Relaxed surfaces of BiIr2Te3 (P-3m1)

Miller indices refer to the conventional cell with roughly a = 7.9 Å, c = 5.5 Å. A slab's termination, or an adsorbate's site, needn't be the most stable one. Unless it was free, the lattice is the bulk crystal's, which may come from another functional.

A (0001) slab (4 Bi, 8 Ir and 12 Te atoms), relaxed in r2SCAN+rVV10:
24
Lattice="7.8617 0 0 -3.9308 6.8084 0 0 0 23.1291" pbc="T T F"
Te 1.96 1.132 7.303
Te 5.902 1.132 7.303
Te 3.931 4.545 7.303
Bi 0 4.539 7.48
Ir 0 0 8.697
Ir 3.931 0.153 8.781
Ir 2.098 3.328 8.781
Ir 5.764 3.328 8.781
Te 0 2.264 10.077
Te -1.97 5.677 10.077
Te 1.97 5.677 10.077
Bi 3.931 2.269 10.555
Bi 0 4.539 12.574
Te 1.96 1.132 13.052
Te 5.901 1.132 13.052
Te 3.931 4.545 13.052
Ir -1.833 3.481 14.348
Ir 1.833 3.481 14.348
Ir 0 6.656 14.348
Ir 0 0 14.432
Bi 3.931 2.269 15.649
Te 0 2.263 15.826
Te -1.971 5.677 15.826
Te 1.971 5.677 15.826
